Relaxed structures from a DFT study of one Sr atom on free-standing graphene with a six-atom hole (one ring)

They can include metastable forms and reference structures, such as a clean host or a free molecule. Learned potentials proposed many of the starting structures, and made any amorphous part.

A slab (C66Sr), relaxed in r2SCAN+rVV10:
67
Lattice="14.7285 0 0 -7.3642 12.7552 0 0 0 14" pbc="T T F"
C 3.662 0.695 0.037
C 6.119 0.693 0.042
C 8.567 0.695 0.039
C 11.043 0.717 0.043
C 4.894 1.41 0.039
C 7.342 1.402 0.04
C 9.8 1.407 0.038
C 2.52 1.457 0.039
C 2.431 2.827 0.021
C 4.886 2.823 0.033
C 7.339 2.824 0.038
C 9.791 2.819 0.038
C 12.234 2.783 0.043
C -0.033 2.909 0.038
C -1.266 3.524 0.037
C 1.191 3.535 0.019
C 3.667 3.537 0.026
C 6.117 3.534 0.034
C 8.561 3.531 0.039
C 11.017 3.518 0.038
C -1.257 4.95 0.036
C 6.113 4.946 0.032
C 8.56 4.944 0.04
C 11.016 4.943 0.04
C 1.196 4.958 0.02
C 3.658 4.956 0.024
C -2.49 5.655 0.04
C -0.032 5.655 0.027
C 2.43 5.66 0.021
C 4.883 5.661 0.028
C 7.337 5.652 0.037
C 9.791 5.655 0.043
C -2.488 7.069 0.043
C -0.031 7.077 0.03
C 2.428 7.072 0.024
C 4.884 7.075 0.03
C 7.335 7.073 0.039
C 9.787 7.071 0.047
C -1.256 7.781 0.039
C 1.195 7.782 0.027
C 3.654 7.776 0.029
C 6.117 7.786 0.035
C 8.553 7.785 0.046
C -1.253 9.194 0.042
C 1.194 9.195 0.032
C 3.646 9.194 0.034
C 6.141 9.208 0.044
C -2.485 9.904 0.049
C -0.029 9.902 0.038
C 2.425 9.906 0.034
C 4.883 9.901 0.039
C -2.475 11.315 0.046
C -0.027 11.325 0.041
C 2.42 11.319 0.039
C 4.795 11.274 0.05
C -3.709 12.023 0.044
C -1.249 12.033 0.044
C 1.195 12.035 0.04
C 3.65 12.036 0.041
C 12.285 1.376 0.057
C -3.714 7.775 0.05
C -3.708 9.195 0.055
C 8.525 9.207 0.057
C -4.948 9.901 0.059
C 7.332 9.954 0.067
C -4.865 11.275 0.063
Sr 7.256 12.695 0.275

A slab (C66Sr, net moment 1 μB), relaxed in r2SCAN+rVV10:
67
Lattice="14.7285 0 0 -7.3642 12.7552 0 0 0 14" pbc="T T F"
Sr 14.706 0.013 0.02
C 3.655 0.733 0.008
C 6.134 0.712 0.014
C 8.593 0.711 0.025
C 11.073 0.735 0.029
C 2.408 1.391 0.005
C 4.901 1.422 0.009
C 7.363 1.417 0.018
C 9.825 1.421 0.026
C 12.318 1.391 0.023
C 2.465 2.799 0.003
C 4.911 2.835 0.008
C 7.364 2.836 0.017
C 9.817 2.835 0.022
C 12.264 2.798 0.016
C 0.003 2.93 0.005
C -1.232 3.54 0.008
C 1.235 3.544 0.004
C 3.682 3.534 0.005
C 6.138 3.544 0.013
C 8.589 3.544 0.02
C 11.046 3.535 0.018
C -1.228 4.967 0.008
C 1.229 4.968 0.005
C 3.684 4.957 0.01
C 6.139 4.959 0.018
C 8.589 4.959 0.022
C 11.044 4.957 0.017
C -2.459 5.67 0.012
C -0.001 5.67 0.007
C 2.459 5.671 0.009
C 4.909 5.669 0.017
C 7.363 5.666 0.024
C 9.818 5.67 0.021
C -2.458 7.085 0.015
C -0.001 7.09 0.012
C 2.457 7.085 0.017
C 4.912 7.086 0.026
C 7.364 7.084 0.029
C 9.814 7.087 0.024
C -3.685 7.793 0.021
C -1.228 7.796 0.015
C 1.225 7.796 0.018
C 3.682 7.79 0.026
C 6.144 7.799 0.031
C 8.583 7.799 0.029
C -3.68 9.21 0.022
C -1.227 9.211 0.018
C 1.224 9.21 0.024
C 3.676 9.207 0.032
C 6.172 9.221 0.034
C 8.557 9.223 0.03
C -4.917 9.921 0.025
C -2.457 9.921 0.019
C -0.002 9.92 0.022
C 2.453 9.92 0.031
C 4.913 9.913 0.035
C 7.363 9.974 0.033
C -4.846 11.301 0.02
C -2.452 11.336 0.017
C -0.001 11.34 0.023
C 2.448 11.335 0.033
C 4.828 11.287 0.036
C -1.228 12.05 0.017
C 1.224 12.049 0.027
C -3.687 12.052 0.015
C 3.682 12.052 0.034

A slab (C66Sr, net moment 1.1 μB), relaxed in r2SCAN+rVV10:
67
Lattice="14.7285 0 0 -7.3642 12.7552 0 0 0 14" pbc="T T F"
C 3.678 0.705 7.004
C 6.137 0.707 7.006
C 8.589 0.705 7.006
C 11.048 0.703 7.003
C 4.911 1.42 7.005
C 7.361 1.415 7.006
C 9.812 1.42 7.006
C 2.518 1.456 7.003
C 12.193 1.467 7.004
C 0.001 2.783 7.004
C 2.449 2.836 7.003
C 4.908 2.834 7.004
C 7.364 2.835 7.006
C 9.818 2.835 7.008
C 12.28 2.84 7.007
C -1.191 3.535 7.007
C 1.194 3.535 7.004
C 3.684 3.546 7.003
C 6.137 3.545 7.004
C 8.588 3.545 7.007
C 11.04 3.549 7.009
C -1.22 4.957 7.008
C 1.22 4.956 7.004
C 3.68 4.964 7.001
C 6.137 4.959 7.003
C 8.59 4.959 7.006
C 11.048 4.965 7.009
C -2.451 5.67 7.009
C -0.001 5.672 7.006
C 2.451 5.67 7.002
C 4.906 5.67 7
C 7.363 5.666 7.003
C 9.82 5.671 7.008
C -2.455 7.086 7.009
C 0 7.09 7.006
C 2.455 7.086 7.001
C 4.905 7.085 6.998
C 7.364 7.086 7.001
C 9.822 7.085 7.006
C -3.682 7.799 7.008
C -1.226 7.798 7.008
C 1.224 7.797 7.003
C 3.679 7.798 6.998
C 6.135 7.789 6.998
C 8.592 7.788 7.003
C -3.682 9.221 7.006
C -1.226 9.212 7.007
C 1.225 9.211 7.003
C 3.682 9.22 6.997
C 6.131 9.214 6.996
C 8.598 9.212 7.001
C 7.366 9.824 6.997
C -2.455 9.921 7.007
C -0.002 9.919 7.005
C 2.452 9.921 7
C -4.902 9.959 7.003
C 4.898 9.956 6.995
C -2.464 11.334 7.006
C -0.001 11.339 7.006
C 2.461 11.334 7.001
C -4.959 11.366 7.002
C 4.953 11.363 6.996
C -3.712 12.024 7.004
C -1.232 12.045 7.006
C 1.228 12.044 7.004
C 3.707 12.02 7
Sr 7.342 12.744 6.991
